Relaxed structures from a DFT study of an N vacancy near the interface of Si3N4 on the polar faces of Al0.25Ga0.75N

They can include metastable forms and reference structures, such as a clean host or a free molecule. Learned potentials proposed many of the starting structures, and made any amorphous part.

A reaction's end (Al20Ga55H22N145Si50, charge +2), relaxed in HSE06:
292
Lattice="11.4786 0 0 -0.4415 11.4701 0 -0.3003 -0.2072 23.7841" pbc="T T T"
N 10.122 1.203 0.401
N 0.071 6.606 0.524
N 6.667 2.072 0.615
N 9.173 4.427 0.647
N 0.768 3.456 0.719
N 1.645 0.451 0.844
N 6.165 5.109 0.8
N 2.119 8.893 0.83
N 10.566 9.71 0.796
N 4.283 11.034 0.781
N 4.042 2.698 0.887
N 3.145 5.81 0.905
N 8.337 7.437 0.903
N 5.253 8.072 0.908
N 7.431 10.498 0.98
Ga 8.665 2.529 1.13
Al 0.383 1.661 1.319
Ga 2.67 4.061 1.306
Ga 10.177 7.883 1.327
Al 9.228 10.969 1.303
Ga 6.455 0.28 1.442
Ga 3.362 0.919 1.415
Ga 10.984 4.861 1.375
Ga 1.817 7.035 1.369
Al 0.851 10.215 1.379
Ga 7.895 5.656 1.471
Al 4.787 6.315 1.451
Ga 6.99 8.677 1.53
Ga 3.882 9.307 1.524
Ga 5.706 3.418 1.687
N 8.722 2.509 3.132
N 0.34 1.752 3.219
N 9.216 10.94 3.206
N 2.588 4.043 3.301
N 10.971 4.829 3.269
N 1.743 7.107 3.348
N 10.122 7.85 3.275
N 0.867 10.095 3.286
N 6.511 0.245 3.353
N 3.477 0.96 3.364
N 7.844 5.576 3.376
N 4.836 6.34 3.368
N 6.951 8.634 3.434
N 3.895 9.327 3.43
N 5.692 3.365 3.525
Ga 1.676 0.45 3.921
Ga 10.076 1.249 3.895
Ga 0.826 3.515 3.925
Ga 9.2 4.282 3.92
Al 3.047 5.816 3.9
Ga 10.556 9.66 3.916
Ga 7.005 2.008 4.003
Ga 3.87 2.756 4.005
Al 6.113 5.127 4.05
Ga -0.025 6.603 3.978
Ga 8.349 7.377 3.985
Al 5.218 8.093 4.022
Al 2.131 8.856 3.991
Ga 7.446 10.448 3.968
Ga 4.322 11.153 4.042
N 10.086 1.239 5.845
N 3.001 5.836 5.825
N 1.689 0.464 5.877
N 6.992 1.958 5.929
N 3.889 2.754 5.929
N 0.782 3.543 5.877
N 9.252 4.29 5.864
N 6.116 5.07 5.903
N -0.032 6.556 5.918
N 8.341 7.373 5.908
N 5.194 8.136 5.891
N 2.158 8.853 5.884
N 10.536 9.66 5.86
N 7.415 10.465 5.907
N 4.365 11.137 5.978
Ga 0.379 1.743 6.54
Ga 8.771 2.502 6.526
Ga 5.663 3.272 6.545
Ga 2.564 4.055 6.528
Al 10.987 4.796 6.503
Ga 7.893 5.568 6.51
Ga 4.764 6.334 6.534
Al 1.723 7.089 6.481
Ga 10.121 7.881 6.529
Ga 6.976 8.65 6.513
Al 3.89 9.367 6.523
Ga 0.829 10.148 6.548
Ga 9.209 10.925 6.53
Al 6.543 0.209 6.552
Ga 3.446 0.968 6.572
N 6.535 0.212 8.442
N 10.993 4.784 8.397
N 7.838 5.552 8.434
N 1.728 7.09 8.368
N 6.947 8.626 8.448
N 3.921 9.328 8.408
N 3.422 1 8.523
N 0.414 1.699 8.506
N 8.761 2.5 8.454
N 5.631 3.282 8.492
N 2.609 4.006 8.478
N 4.822 6.317 8.481
N 10.11 7.91 8.464
N 0.846 10.19 8.511
N 9.211 10.916 8.478
Ga 9.206 4.308 9.033
Ga -0.037 6.598 9.018
Ga 8.318 7.361 9.019
Al 5.222 8.091 9.035
Ga 10.09 1.232 9.109
Ga 6.98 1.996 9.097
Al 3.896 2.757 9.107
Ga 0.841 3.511 9.128
Al 6.109 5.033 9.051
Ga 3.018 5.812 9.096
Ga 2.153 8.853 9.105
Ga 7.429 10.407 9.089
Ga 4.307 11.13 9.072
Al 1.715 0.453 9.163
Ga 10.559 9.693 9.185
N 6.129 4.994 10.943
N -0.018 6.634 10.941
N 8.343 7.377 10.924
N 5.21 8.079 10.92
N 10.07 1.288 11.05
N 3.903 2.759 11.004
N 9.198 4.305 10.952
N 2.963 5.833 11.04
N 7.431 10.405 11.048
N 4.263 11.041 11.008
N 1.688 0.449 11.086
N 7.038 1.973 11.064
N 0.82 3.489 11.122
N 2.176 8.8 11.071
N 10.557 9.749 11.202
Ga 10.97 4.859 11.521
Ga 6.464 0.159 11.595
Al 0.354 1.702 11.647
Al 8.787 2.57 11.576
Ga 5.671 3.223 11.629
Ga 7.862 5.612 11.576
Ga 4.782 6.262 11.557
Ga 10.099 7.894 11.598
Ga 6.982 8.589 11.566
Al 3.924 9.257 11.602
Ga 3.477 0.962 11.706
Al 1.668 7.066 11.67
Ga 2.604 4.049 11.783
Ga 9.131 11.019 11.75
Ga 0.941 10.112 11.855
H 0.243 1.493 13.228
H 3.725 1.12 13.294
N 6.09 0.004 13.43
N 8.938 2.933 13.384
N 10.797 5.188 13.448
N 8.076 5.756 13.491
N 5.006 6.084 13.457
N 1.389 7.149 13.544
N 9.987 7.803 13.492
N 6.971 8.264 13.455
N 4.052 8.672 13.557
N 5.572 3.123 13.74
N 2.955 4.25 13.667
N 9.013 -0.006 13.808
N 1.58 9.83 13.814
H -0.014 4.525 13.867
Si 9.151 4.554 13.922
H 4.263 9.606 13.942
H 6.543 3.373 13.955
Si 8.39 7.396 13.996
Si 5.48 7.595 14.037
Si -0.217 6.829 14.101
Si 4.553 4.634 14.218
H 0.451 2.641 14.289
Si 2.379 8.338 14.31
H 9.312 10.971 14.352
Si 5.601 1.337 14.45
Si 6.951 11.178 14.491
Si 8.831 1.713 14.563
N 0.557 3.372 15.003
Si 2.177 3.88 15.126
Si 0.914 10.607 15.107
N 7.254 1.373 15.159
N 1.538 0.806 15.414
N 10.685 10.65 15.52
N 9.207 4.311 15.592
N 3.365 2.728 15.742
N 8.458 7.838 15.708
N 4.655 0.46 15.785
N 10.094 1.829 15.765
N 5.675 7.634 15.752
N 6.583 10.164 15.795
N -0.381 6.776 15.858
Si 10.618 3.449 16.007
N 4.702 4.819 15.96
N 2.798 8.04 16.013
Si -0.097 0.807 16.115
Si 3.034 1.167 16.182
H 9.053 5.11 16.19
N 1.949 5.23 16.257
Si 7.023 8.566 16.276
Si 9.81 7.573 16.723
Si 4.363 7.914 16.745
N 1.293 10.03 16.756
Si 5.256 10.846 16.769
H 6.394 2.027 16.94
Si 4.538 3.335 16.852
Si 0.497 5.741 16.989
Si 3.435 5.373 17.058
Si -0.359 10.193 17.131
Si 2.51 9.157 17.444
N 4.241 9.557 17.396
N 11.073 4.198 17.458
N 5.683 2.348 17.606
H 6.799 6.064 17.697
N 10.314 8.902 17.767
N -0.147 0.311 17.855
N 2.627 1.323 17.859
N 9.412 6.429 17.93
N 6.818 0.095 18.039
N 4.037 6.685 17.957
N 7.06 8.732 17.998
N 3.503 3.992 18.09
H 1.984 0.618 18.189
H 8.743 2.161 18.359
N 0.617 6.732 18.436
Si 7.937 6.012 18.629
Si 7.336 10.322 18.707
Si 2.731 2.708 18.847
N 9.594 2.201 18.916
Si 10.039 3.887 18.862
Si 5.907 1.257 19.013
Si 10.274 0.66 19.19
N 8.352 4.441 19.164
Si 10.578 6.5 19.207
N 2.107 8.854 19.202
N 8.945 10.635 19.301
Si 10.109 9.285 19.45
Si 6.482 8.097 19.557
Si 4.264 6.248 19.662
Si 1.612 7.261 19.776
N 4.944 -0.055 19.85
N 1.333 3.001 19.907
N 10.93 4.951 19.913
N 3.815 2.33 20.098
N 5.419 4.893 20.061
N 2.55 5.833 20.131
N 7.513 6.862 20.099
N 4.879 7.891 20.123
N 6.448 2.463 20.238
N 9.927 7.767 20.157
N 6.608 9.732 20.157
Si 7.123 4.068 20.266
Si 1.124 4.664 20.442
N -0.03 9.904 20.409
Si 1.709 10.06 20.46
N 2.13 0.354 20.572
Si 4.765 9.704 20.637
Si 4.96 3.351 20.675
Si 3.796 0.776 20.767
Si 0.957 1.556 20.775
N 10.865 0.924 20.928
H -0.426 10.664 20.962
Si 8.719 7.382 21.298
N 0.723 7.335 21.404
H 0.141 8.172 21.352
N 3.124 9.87 21.543
H 7.515 0.877 21.646
Si 7.235 10.034 21.756
N 8.283 0.263 21.936
N 7.405 4.405 21.992
N 0.778 4.747 22.161
N 9.594 6.049 22.206
N 8.237 8.745 22.166
Si 9.693 1.227 22.32
H 1.072 2.151 22.313
N 9.982 3.025 22.313
N 5.526 10.004 22.266
N 4.296 0.877 22.404
N 4.862 3.56 22.374
H 5.488 6.196 22.411
Si -0.126 6.221 22.496
Si 8.957 4.468 22.662
Si 0.134 3.352 22.831
Si 5.902 4.843 22.814
Si 4.077 10.699 22.825
Si 4.82 2.165 23.334
H 1.913 8.664 23.596
H 10.203 9.471 23.559
H 7.984 7.393 23.677
H 4.971 7.93 23.674
H 6.922 10.222 23.78

A reaction's end (Al20Ga55H22N145Si50, charge +2), relaxed in HSE06:
292
Lattice="11.4786 0 0 -0.4415 11.4701 0 -0.3003 -0.2072 23.7841" pbc="T T T"
N 10.138 1.195 0.398
N 0.079 6.599 0.516
N 6.683 2.074 0.61
N 9.184 4.425 0.642
N 0.797 3.43 0.66
N 1.68 0.439 0.811
N 6.176 5.11 0.794
N 2.135 8.886 0.81
N 10.58 9.704 0.781
N 4.291 11.031 0.782
N 4.059 2.694 0.886
N 3.158 5.802 0.902
N 8.344 7.434 0.894
N 5.263 8.067 0.899
N 7.439 10.488 0.971
Ga 8.685 2.533 1.107
Al 0.335 1.712 1.3
Ga 2.662 4.052 1.271
Ga 11.018 4.827 1.32
Ga 1.821 7.014 1.35
Ga 10.184 7.855 1.309
Al 9.231 10.967 1.286
Ga 6.482 0.281 1.429
Al 4.799 6.308 1.443
Al 0.846 10.13 1.398
Ga 3.466 0.934 1.454
Ga 7.912 5.648 1.458
Ga 7 8.669 1.522
Ga 3.901 9.296 1.516
Ga 5.728 3.426 1.679
N 8.738 2.501 3.12
N 0.368 1.722 3.184
N 10.988 4.812 3.234
N 9.225 10.931 3.192
N 6.518 0.243 3.342
N 2.597 4.036 3.282
N 1.751 7.107 3.332
N 10.133 7.844 3.262
N 0.879 10.106 3.269
N 3.473 0.952 3.363
N 7.856 5.571 3.366
N 4.846 6.336 3.36
N 6.958 8.629 3.426
N 3.902 9.323 3.421
N 5.703 3.36 3.517
Ga 10.084 1.24 3.88
Ga 0.838 3.511 3.906
Ga 9.217 4.278 3.901
Al 3.055 5.811 3.883
Ga 10.554 9.651 3.91
Ga 1.683 0.446 3.952
Ga 7.02 2.006 3.995
Ga 3.88 2.765 4
Al 6.125 5.124 4.043
Ga -0.017 6.586 3.957
Ga 8.358 7.37 3.976
Al 5.228 8.086 4.016
Al 2.144 8.847 3.985
Ga 7.453 10.442 3.96
Ga 4.339 11.142 4.041
N 10.097 1.235 5.829
N 9.261 4.287 5.848
N 3.007 5.831 5.81
N 10.545 9.656 5.848
N 1.696 0.46 5.882
N 7 1.954 5.919
N 3.896 2.749 5.92
N 0.789 3.534 5.858
N 6.123 5.066 5.894
N -0.025 6.549 5.9
N 8.348 7.37 5.898
N 5.199 8.134 5.884
N 2.162 8.851 5.873
N 7.423 10.462 5.897
N 4.372 11.135 5.971
Al 6.551 0.208 6.548
Ga 0.381 1.743 6.541
Ga 8.779 2.5 6.516
Ga 5.672 3.269 6.541
Ga 2.569 4.052 6.52
Al 10.994 4.791 6.491
Ga 7.901 5.564 6.501
Ga 4.769 6.33 6.528
Al 1.728 7.083 6.471
Ga 10.128 7.874 6.52
Ga 6.983 8.646 6.508
Al 3.896 9.363 6.52
Ga 9.216 10.922 6.523
Ga 3.457 0.967 6.575
Ga 0.833 10.139 6.551
N 6.538 0.211 8.435
N 8.765 2.498 8.443
N 10.998 4.782 8.384
N 7.842 5.55 8.424
N 1.731 7.088 8.357
N 6.95 8.625 8.44
N 3.923 9.327 8.401
N 3.426 0.998 8.518
N 0.416 1.698 8.499
N 5.634 3.281 8.484
N 2.612 4.003 8.468
N 4.825 6.315 8.472
N 10.114 7.908 8.453
N 0.849 10.187 8.506
N 9.215 10.914 8.468
Ga 9.211 4.306 9.026
Al 6.113 5.032 9.047
Ga -0.034 6.595 9.012
Ga 8.322 7.359 9.012
Al 5.224 8.089 9.031
Ga 10.092 1.23 9.107
Ga 6.984 1.996 9.094
Al 3.9 2.757 9.107
Ga 0.845 3.511 9.126
Ga 3.021 5.811 9.093
Ga 2.156 8.849 9.104
Ga 7.432 10.406 9.088
Ga 4.311 11.128 9.073
Al 1.717 0.451 9.161
Ga 10.561 9.691 9.184
N 9.2 4.306 10.943
N 6.13 4.994 10.937
N -0.018 6.634 10.933
N 8.343 7.378 10.915
N 5.209 8.079 10.913
N 10.07 1.289 11.044
N 3.904 2.76 11
N 2.963 5.833 11.034
N 7.429 10.407 11.044
N 4.264 11.041 11.005
N 1.685 0.448 11.076
N 7.038 1.975 11.058
N 0.821 3.49 11.116
N 2.176 8.8 11.064
N 10.555 9.75 11.195
Ga 10.97 4.86 11.521
Ga 6.463 0.162 11.598
Al 0.355 1.701 11.643
Al 8.787 2.573 11.573
Ga 5.67 3.224 11.631
Ga 7.863 5.614 11.573
Ga 4.783 6.262 11.557
Ga 10.098 7.894 11.594
Ga 6.98 8.59 11.562
Al 3.923 9.257 11.601
Ga 3.473 0.961 11.706
Al 1.667 7.067 11.669
Ga 2.605 4.05 11.786
Ga 9.129 11.021 11.754
Ga 0.942 10.113 11.856
H 0.245 1.493 13.223
H 3.695 1.116 13.288
N 6.085 0.018 13.432
N 8.935 2.94 13.378
N 10.795 5.193 13.444
N 6.966 8.268 13.447
N 8.073 5.761 13.484
N 5.004 6.087 13.455
N 1.385 7.157 13.538
N 9.982 7.807 13.485
N 4.048 8.677 13.55
N 5.567 3.128 13.739
N 2.952 4.254 13.666
N 9.009 0.001 13.804
N 1.576 9.838 13.803
H -0.017 4.532 13.868
Si 9.148 4.561 13.92
H 4.26 9.61 13.938
H 6.538 3.379 13.955
Si 8.385 7.402 13.993
Si 5.476 7.601 14.035
Si -0.221 6.836 14.099
Si 4.549 4.639 14.222
H 0.449 2.648 14.292
Si 2.374 8.346 14.309
H 9.31 10.98 14.352
Si 5.601 1.347 14.463
Si 6.947 11.188 14.493
Si 8.829 1.723 14.563
N 0.553 3.384 15
Si 2.173 3.888 15.129
Si 0.909 10.615 15.099
N 7.255 1.383 15.161
N 1.534 0.813 15.412
N 10.678 10.657 15.503
N 9.203 4.318 15.589
N 3.356 2.732 15.746
N 5.669 7.646 15.748
N 8.45 7.845 15.702
N 4.649 0.471 15.788
N 10.093 1.84 15.758
N 6.579 10.175 15.796
N -0.386 6.787 15.852
Si 10.616 3.46 16.009
N 4.695 4.823 15.962
N 2.793 8.052 16.007
Si -0.103 0.812 16.111
Si 3.022 1.173 16.196
H 9.043 5.114 16.189
N 1.946 5.244 16.252
Si 7.017 8.576 16.275
Si 9.802 7.582 16.719
Si 4.354 7.925 16.741
N 1.281 10.029 16.74
Si 5.249 10.855 16.773
Si 4.524 3.342 16.861
H 6.384 2.037 16.958
Si 0.495 5.758 16.988
Si 3.428 5.38 17.064
Si -0.369 10.198 17.118
Si 2.501 9.174 17.449
N 4.234 9.567 17.392
N 11.072 4.218 17.453
N 5.665 2.354 17.614
H 6.795 6.074 17.702
N -0.15 0.313 17.839
N 10.299 8.913 17.756
N 2.604 1.32 17.873
N 9.406 6.441 17.927
N 6.793 0.104 18.047
N 4.035 6.697 17.952
N 7.054 8.746 17.995
N 3.489 3.998 18.093
H 1.884 0.67 18.165
H 8.751 2.173 18.365
N 0.618 6.759 18.43
Si 7.935 6.019 18.632
Si 7.331 10.339 18.704
N 9.611 2.217 18.905
Si 2.698 2.716 18.857
Si 10.048 3.902 18.866
Si 5.877 1.265 19.024
Si 10.296 0.676 19.196
N 8.35 4.448 19.165
Si 10.578 6.52 19.2
N 2.102 8.891 19.209
N 8.938 10.654 19.288
Si 10.099 9.304 19.441
Si 6.48 8.11 19.553
Si 4.255 6.265 19.66
Si 1.609 7.293 19.779
N 4.911 -0.052 19.864
N 1.324 3.032 19.895
N 10.928 4.98 19.907
N 3.816 2.332 20.088
N 5.413 4.906 20.064
N 2.552 5.869 20.13
N 7.511 6.877 20.099
N 4.876 7.905 20.119
N 6.439 2.47 20.243
N 9.925 7.786 20.152
N 6.601 9.745 20.154
Si 7.121 4.072 20.266
Si 1.13 4.681 20.436
N -0.043 9.937 20.391
Si 1.688 10.115 20.471
Si 4.752 9.708 20.632
N 2.089 0.405 20.709
Si 4.951 3.363 20.666
Si 3.764 0.792 20.786
N 10.849 0.918 20.917
H -0.441 10.735 20.898
Si 0.934 1.69 20.994
Si 8.723 7.39 21.295
N 0.717 7.353 21.407
H 0.124 8.18 21.357
N 3.113 9.874 21.557
H 7.483 0.878 21.675
Si 7.237 10.043 21.746
N 8.264 0.271 21.944
N 7.402 4.418 21.99
N 0.772 4.746 22.149
N 9.59 6.056 22.206
N 8.241 8.756 22.168
Si 9.683 1.255 22.258
N 9.951 3.028 22.303
N 5.529 9.997 22.269
N 4.307 0.881 22.419
N 4.859 3.569 22.373
H 5.476 6.208 22.418
Si -0.125 6.202 22.474
Si 8.967 4.457 22.645
Si 0.229 3.22 22.696
Si 5.904 4.853 22.799
Si 4.089 10.7 22.814
Si 4.844 2.173 23.323
H 10.198 9.452 23.544
H 1.465 0.228 23.577
H 1.927 8.645 23.576
H 7.99 7.389 23.666
H 4.982 7.926 23.664
H 6.931 10.202 23.771
